Relaxed structures from a DFT study of these cases:
- the reaction Mg(acac)* + Hacac(g) → Mg(acac)2* + H* (on O) at a top Mg atom (originally bonded to 5 O) on bare MgO(100)
- the reaction Mg(acac)2* + 2 H* (on O) → Mg vacancy holding 2 H + Mg(acac)2(g) at a top Mg atom (originally bonded to 5 O) on bare MgO(100)
- the reaction Mg* + 2 Hacac(g) → Mg vacancy holding 2 H + Mg(acac)2(g) at a top Mg atom (originally bonded to 5 O) on bare MgO(100)
- the etch reaction MgO(s) + 2 Hacac(g) → Mg(acac)2(g) + H2O(g) of bulk MgO (Fm-3m)
- a top Mg atom (originally bonded to 5 O) carrying 1 acac (the surface has 1 H on its O atoms) on bare MgO(100)
- a top Mg atom (originally bonded to 5 O) carrying 2 acac (the surface has 2 H on its O atoms) on bare MgO(100)

They can include metastable forms and reference structures, such as a clean host or a free molecule. Learned potentials proposed many of the starting structures, and made any amorphous part.

A slab (C10H16Mg48O52), relaxed in r2SCAN+rVV10 with the first 32 atoms held:
126
Lattice="11.8655 0 0 0 11.8655 0 0 0 25" pbc="T T F"
O 1.464 1.476 6
O 4.431 1.476 6
O 7.397 1.476 6
O 10.364 1.476 6
Mg 2.948 2.96 6.04
Mg 5.915 2.96 6.04
Mg 8.881 2.96 6.04
Mg 11.847 2.96 6.04
O 1.464 4.442 6
O 4.431 4.442 6
O 7.397 4.442 6
O 10.364 4.442 6
Mg 2.948 5.926 6.04
Mg 5.915 5.926 6.04
Mg 8.881 5.926 6.04
Mg 11.847 5.926 6.04
O 1.464 7.408 6
O 4.431 7.408 6
O 7.397 7.408 6
O 10.364 7.408 6
Mg 2.948 8.892 6.04
Mg 5.915 8.892 6.04
Mg 8.881 8.892 6.04
Mg 11.847 8.892 6.04
O 1.464 10.375 6
O 4.431 10.375 6
O 7.397 10.375 6
O 10.364 10.375 6
Mg 2.948 11.859 6.04
Mg 5.915 11.859 6.04
Mg 8.881 11.859 6.04
Mg 11.847 11.859 6.04
O 2.956 0.002 8.136
Mg 1.472 1.48 8.123
Mg 4.477 1.513 8.117
Mg 7.354 1.513 8.131
Mg 10.356 1.48 8.123
O 5.913 2.94 8.05
O 11.848 2.958 8.123
Mg 1.472 4.447 8.115
Mg 10.355 4.447 8.116
O 2.939 5.93 8.116
O 5.916 5.946 8.129
O 8.885 5.925 8.122
O 11.847 5.924 8.12
Mg 1.463 7.402 8.11
Mg 4.427 7.401 8.105
Mg 7.403 7.402 8.104
Mg 10.363 7.401 8.112
O 2.937 8.894 8.108
O 5.914 8.9 8.107
O 8.892 8.894 8.108
O 11.847 8.888 8.114
Mg 1.457 10.365 8.103
Mg 4.43 10.377 8.117
Mg 7.4 10.378 8.117
Mg 10.37 10.365 8.104
O 8.877 11.864 8.133
O 11.849 11.856 8.122
O 5.911 0.004 8.18
O 2.955 2.943 8.151
O 8.874 2.95 8.152
Mg 4.482 4.416 8.162
Mg 7.345 4.412 8.174
Mg 2.926 3.025 10.216
Mg 8.909 3.022 10.221
Mg 11.846 2.958 10.196
O 1.451 4.446 10.249
O 10.376 4.449 10.246
O 4.393 4.503 10.206
Mg 2.945 5.942 10.192
Mg 8.876 5.943 10.2
Mg 11.846 5.923 10.199
Mg 5.922 6.05 10.236
O 1.461 7.408 10.239
O 4.419 7.444 10.227
O 7.411 7.445 10.212
O 10.368 7.407 10.241
Mg 2.942 8.874 10.177
Mg 5.919 8.888 10.169
Mg 8.884 8.873 10.181
Mg 11.846 8.877 10.193
O 4.401 10.337 10.22
O 7.426 10.338 10.222
O 1.445 10.356 10.238
O 10.385 10.356 10.237
Mg 2.872 11.776 10.182
Mg 8.958 11.779 10.185
Mg 11.847 11.859 10.196
O 4.327 1.362 10.339
O 7.521 1.358 10.29
O 1.464 1.47 10.259
O 10.374 1.47 10.253
O 7.423 4.493 10.255
Mg 5.917 11.712 10.311
H 7.266 1.582 11.209
H 4.487 1.519 11.282
Mg 5.885 3.697 11.307
O 5.924 0.266 12.298
O 5.809 5.466 12.369
O 7.207 2.722 12.527
O 4.323 3.006 12.51
H 4.736 7.887 12.797
H 1.797 2.648 13.16
C 4.928 5.831 13.209
C 3.648 3.677 13.347
C 6.066 0.227 13.544
C 3.904 5.012 13.711
C 5.001 7.262 13.657
C 7.182 2.435 13.771
H 6.031 7.502 13.927
H 6.22 10.016 13.942
H 4.573 10.615 13.911
C 2.471 2.968 13.96
C 5.584 10.851 14.248
C 6.658 1.258 14.304
H 8.823 3.625 14.412
H 3.238 5.454 14.439
H 2.825 2.062 14.456
H 7.263 4.417 14.519
H 4.333 7.49 14.486
C 7.777 3.468 14.687
H 1.922 3.583 14.67
H 5.607 10.934 15.333
H 6.711 1.125 15.376
H 7.714 3.193 15.738

A slab (C10H16Mg48O52), relaxed in r2SCAN+rVV10 with the first 32 atoms held:
126
Lattice="11.8655 0 0 0 11.8655 0 0 0 25" pbc="T T F"
O 1.464 1.476 6
O 4.431 1.476 6
O 7.397 1.476 6
O 10.364 1.476 6
Mg 2.948 2.96 6.04
Mg 5.915 2.96 6.04
Mg 8.881 2.96 6.04
Mg 11.847 2.96 6.04
O 1.464 4.442 6
O 4.431 4.442 6
O 7.397 4.442 6
O 10.364 4.442 6
Mg 2.948 5.926 6.04
Mg 5.915 5.926 6.04
Mg 8.881 5.926 6.04
Mg 11.847 5.926 6.04
O 1.464 7.408 6
O 4.431 7.408 6
O 7.397 7.408 6
O 10.364 7.408 6
Mg 2.948 8.892 6.04
Mg 5.915 8.892 6.04
Mg 8.881 8.892 6.04
Mg 11.847 8.892 6.04
O 1.464 10.375 6
O 4.431 10.375 6
O 7.397 10.375 6
O 10.364 10.375 6
Mg 2.948 11.859 6.04
Mg 5.915 11.859 6.04
Mg 8.881 11.859 6.04
Mg 11.847 11.859 6.04
O 2.956 0.002 8.136
Mg 1.473 1.48 8.124
Mg 4.477 1.513 8.117
Mg 7.354 1.513 8.13
Mg 10.356 1.48 8.123
O 5.913 2.94 8.05
O 11.848 2.958 8.123
Mg 1.472 4.447 8.115
Mg 10.355 4.448 8.116
O 2.938 5.93 8.116
O 5.916 5.946 8.129
O 8.885 5.925 8.123
O 11.846 5.924 8.119
Mg 1.463 7.402 8.109
Mg 4.427 7.401 8.105
Mg 7.402 7.402 8.104
Mg 10.362 7.401 8.112
O 2.937 8.894 8.108
O 5.913 8.9 8.108
O 8.892 8.894 8.108
O 11.847 8.888 8.114
Mg 1.457 10.365 8.103
Mg 4.43 10.377 8.117
Mg 7.4 10.378 8.117
Mg 10.37 10.365 8.104
O 8.877 11.864 8.133
O 11.849 11.856 8.122
O 5.911 0.004 8.18
O 2.955 2.943 8.151
O 8.874 2.95 8.152
Mg 4.482 4.416 8.163
Mg 7.344 4.412 8.175
Mg 2.925 3.026 10.217
Mg 8.91 3.021 10.219
Mg 11.846 2.958 10.196
O 1.45 4.446 10.248
O 10.376 4.448 10.245
O 4.392 4.503 10.206
Mg 2.944 5.942 10.192
Mg 8.876 5.943 10.201
Mg 11.845 5.924 10.197
Mg 5.922 6.049 10.238
O 1.461 7.408 10.239
O 4.418 7.444 10.227
O 7.41 7.445 10.212
O 10.367 7.407 10.241
Mg 2.942 8.874 10.177
Mg 5.919 8.888 10.169
Mg 8.884 8.873 10.182
Mg 11.846 8.877 10.193
O 4.401 10.337 10.22
O 7.426 10.338 10.222
O 1.445 10.356 10.236
O 10.385 10.356 10.237
Mg 2.872 11.776 10.181
Mg 8.959 11.78 10.185
Mg 11.847 11.859 10.196
O 4.328 1.362 10.339
O 7.523 1.359 10.291
O 1.465 1.471 10.26
O 10.375 1.47 10.252
O 7.423 4.493 10.258
Mg 5.917 11.712 10.311
H 7.265 1.582 11.209
H 4.482 1.519 11.283
Mg 5.881 3.696 11.311
O 5.925 0.26 12.298
O 5.8 5.463 12.373
O 7.195 2.718 12.531
O 4.313 3.004 12.51
H 4.716 7.882 12.785
H 1.808 2.599 13.178
C 4.915 5.829 13.208
C 3.639 3.673 13.35
C 6.056 0.222 13.545
C 4.981 7.263 13.649
C 3.893 5.009 13.712
C 7.169 2.431 13.776
H 4.606 10.551 13.841
H 6.01 7.508 13.919
C 2.47 2.958 13.973
H 6.272 10.034 14.02
C 5.575 10.845 14.248
C 6.64 1.256 14.308
H 8.824 3.598 14.425
H 3.226 5.451 14.439
H 2.841 2.075 14.499
H 7.277 4.415 14.517
H 4.311 7.494 14.475
C 7.773 3.458 14.692
H 1.903 3.581 14.662
H 5.513 10.958 15.329
H 6.69 1.122 15.38
H 7.698 3.187 15.744

A slab (C10H16Mg48O52), relaxed in r2SCAN+rVV10 with the first 32 atoms held:
126
Lattice="11.8655 0 0 0 11.8655 0 0 0 25" pbc="T T F"
O 1.464 1.476 6
O 4.431 1.476 6
O 7.397 1.476 6
O 10.364 1.476 6
Mg 2.948 2.96 6.04
Mg 5.915 2.96 6.04
Mg 8.881 2.96 6.04
Mg 11.847 2.96 6.04
O 1.464 4.442 6
O 4.431 4.442 6
O 7.397 4.442 6
O 10.364 4.442 6
Mg 2.948 5.926 6.04
Mg 5.915 5.926 6.04
Mg 8.881 5.926 6.04
Mg 11.847 5.926 6.04
O 1.464 7.408 6
O 4.431 7.408 6
O 7.397 7.408 6
O 10.364 7.408 6
Mg 2.948 8.892 6.04
Mg 5.915 8.892 6.04
Mg 8.881 8.892 6.04
Mg 11.847 8.892 6.04
O 1.464 10.375 6
O 4.431 10.375 6
O 7.397 10.375 6
O 10.364 10.375 6
Mg 2.948 11.859 6.04
Mg 5.915 11.859 6.04
Mg 8.881 11.859 6.04
Mg 11.847 11.859 6.04
O 2.969 0.003 8.145
Mg 1.473 1.485 8.128
Mg 4.464 1.526 8.1
Mg 7.371 1.527 8.127
Mg 10.354 1.485 8.129
O 5.91 2.934 8.054
O 11.849 2.958 8.117
Mg 1.473 4.446 8.121
Mg 10.349 4.443 8.124
O 2.935 5.938 8.11
O 5.919 5.947 8.125
O 8.877 5.923 8.128
O 11.845 5.931 8.111
Mg 1.462 7.403 8.107
Mg 4.428 7.398 8.107
Mg 7.402 7.395 8.106
Mg 10.361 7.398 8.114
O 2.943 8.901 8.114
O 5.914 8.905 8.111
O 8.888 8.893 8.112
O 11.848 8.889 8.115
Mg 1.458 10.367 8.106
Mg 4.423 10.37 8.107
Mg 7.412 10.367 8.104
Mg 10.374 10.365 8.104
O 11.854 11.849 8.116
O 8.871 11.858 8.134
O 5.91 0.004 8.154
O 2.956 2.939 8.163
O 8.871 2.949 8.171
Mg 4.472 4.416 8.153
Mg 7.348 4.4 8.194
O 1.464 1.465 10.246
O 10.389 1.451 10.225
Mg 11.841 2.957 10.185
O 1.437 4.46 10.239
O 4.389 4.527 10.16
O 10.389 4.467 10.225
Mg 2.939 5.949 10.191
Mg 8.873 5.929 10.209
Mg 11.841 5.928 10.184
Mg 5.918 6.031 10.229
O 1.46 7.415 10.235
O 4.424 7.45 10.231
O 7.406 7.438 10.222
O 10.364 7.41 10.242
Mg 2.943 8.876 10.186
Mg 5.922 8.88 10.174
Mg 8.886 8.868 10.188
Mg 11.847 8.877 10.193
O 7.412 10.343 10.238
O 1.453 10.357 10.24
O 4.425 10.357 10.247
O 10.384 10.351 10.237
Mg 5.928 11.726 10.167
Mg 2.869 11.791 10.195
Mg 8.973 11.785 10.188
Mg 11.851 11.861 10.189
O 7.476 1.292 10.301
Mg 2.899 3.029 10.297
Mg 8.944 3.026 10.34
O 7.384 4.477 10.286
O 4.372 1.331 10.403
H 7.243 1.617 11.191
Mg 5.778 3.653 11.248
H 4.595 1.513 11.332
O 8.693 2.869 12.345
O 3.591 3.232 12.338
O 6.072 2.019 12.431
O 5.728 5.304 12.439
H 0.952 4.047 12.764
H 5.027 7.915 12.823
C 3.036 4.072 13.105
C 4.842 5.845 13.172
C 3.597 5.295 13.52
C 8.631 2.801 13.587
C 1.637 3.751 13.567
C 6.313 1.922 13.695
H 1.534 2.675 13.708
C 5.165 7.23 13.667
H 10.187 4.19 14.004
H 6.212 7.279 13.965
H 5.03 0.297 14.156
H 10.657 2.506 14.151
H 2.985 5.895 14.181
C 7.496 2.323 14.295
H 4.297 1.877 14.36
C 9.854 3.216 14.365
C 5.218 1.312 14.517
H 1.356 4.282 14.475
H 4.52 7.553 14.483
H 7.57 2.237 15.37
H 9.688 3.254 15.44
H 5.458 1.274 15.577

A slab (C10H16Mg48O52), relaxed in r2SCAN+rVV10 with the first 32 atoms held:
126
Lattice="11.8655 0 0 0 11.8655 0 0 0 25" pbc="T T F"
O 1.464 1.476 6
O 4.431 1.476 6
O 7.397 1.476 6
O 10.364 1.476 6
Mg 2.948 2.96 6.04
Mg 5.915 2.96 6.04
Mg 8.881 2.96 6.04
Mg 11.847 2.96 6.04
O 1.464 4.442 6
O 4.431 4.442 6
O 7.397 4.442 6
O 10.364 4.442 6
Mg 2.948 5.926 6.04
Mg 5.915 5.926 6.04
Mg 8.881 5.926 6.04
Mg 11.847 5.926 6.04
O 1.464 7.408 6
O 4.431 7.408 6
O 7.397 7.408 6
O 10.364 7.408 6
Mg 2.948 8.892 6.04
Mg 5.915 8.892 6.04
Mg 8.881 8.892 6.04
Mg 11.847 8.892 6.04
O 1.464 10.375 6
O 4.431 10.375 6
O 7.397 10.375 6
O 10.364 10.375 6
Mg 2.948 11.859 6.04
Mg 5.915 11.859 6.04
Mg 8.881 11.859 6.04
Mg 11.847 11.859 6.04
O 5.909 2.936 8.048
O 2.969 0.009 8.146
Mg 1.471 1.482 8.128
Mg 4.47 1.521 8.077
Mg 7.371 1.509 8.13
Mg 10.347 1.466 8.135
O 8.872 2.956 8.148
O 11.854 2.96 8.122
Mg 1.47 4.449 8.117
Mg 10.356 4.448 8.113
O 2.937 5.931 8.114
O 5.92 5.94 8.133
O 8.879 5.919 8.128
O 11.846 5.926 8.118
Mg 1.461 7.404 8.109
Mg 4.429 7.399 8.106
Mg 7.404 7.401 8.107
Mg 10.361 7.404 8.115
O 2.94 8.899 8.111
O 5.91 8.9 8.105
O 8.889 8.889 8.111
O 11.849 8.888 8.113
Mg 1.453 10.365 8.106
Mg 4.427 10.367 8.108
Mg 7.422 10.378 8.119
Mg 10.357 10.378 8.123
O 8.873 11.863 8.143
O 11.858 11.858 8.123
O 5.896 0.009 8.157
O 2.961 2.936 8.162
Mg 4.48 4.416 8.158
Mg 7.343 4.407 8.181
O 7.449 1.361 10.247
O 10.389 1.491 10.24
Mg 2.918 3.038 10.239
Mg 8.919 3.01 10.197
Mg 11.843 2.963 10.193
O 4.387 4.502 10.183
O 10.373 4.452 10.239
Mg 2.94 5.947 10.192
Mg 8.877 5.939 10.208
Mg 11.841 5.927 10.197
Mg 5.921 6.037 10.239
O 1.461 7.411 10.237
O 4.418 7.445 10.223
O 7.409 7.435 10.216
O 10.366 7.405 10.243
Mg 2.942 8.876 10.18
Mg 5.923 8.884 10.168
Mg 8.883 8.88 10.19
Mg 11.843 8.879 10.191
O 7.391 10.331 10.211
O 10.395 10.346 10.229
O 1.454 10.358 10.239
O 4.42 10.351 10.238
Mg 5.938 11.73 10.183
Mg 2.879 11.776 10.191
Mg 11.841 11.86 10.191
O 1.489 1.473 10.266
O 1.447 4.451 10.251
O 7.417 4.468 10.309
Mg 8.951 11.777 10.375
O 4.408 1.304 10.487
H 7.33 1.575 11.2
Mg 5.813 3.663 11.319
H 4.364 1.543 11.426
O 8.643 0.184 12.382
O 5.717 5.461 12.368
O 4.053 3.09 12.451
O 6.906 2.471 12.56
H 4.702 7.961 12.693
H 1.577 2.675 12.969
C 4.79 5.903 13.115
C 3.346 3.843 13.193
H 11.085 11.793 13.267
C 9.092 0.654 13.45
C 3.658 5.173 13.522
C 4.919 7.33 13.563
C 7.471 2.554 13.707
C 2.09 3.233 13.755
H 5.95 7.528 13.859
C 10.314 11.857 14.04
C 8.517 1.743 14.146
H 1.418 3.97 14.189
H 7.221 4.612 14.191
H 2.96 5.685 14.171
H 10.063 10.83 14.316
H 4.237 7.59 14.369
H 2.369 2.511 14.529
C 6.977 3.639 14.624
H 5.888 3.593 14.689
H 10.711 0.512 14.91
H 8.939 1.985 15.113
H 7.409 3.566 15.62
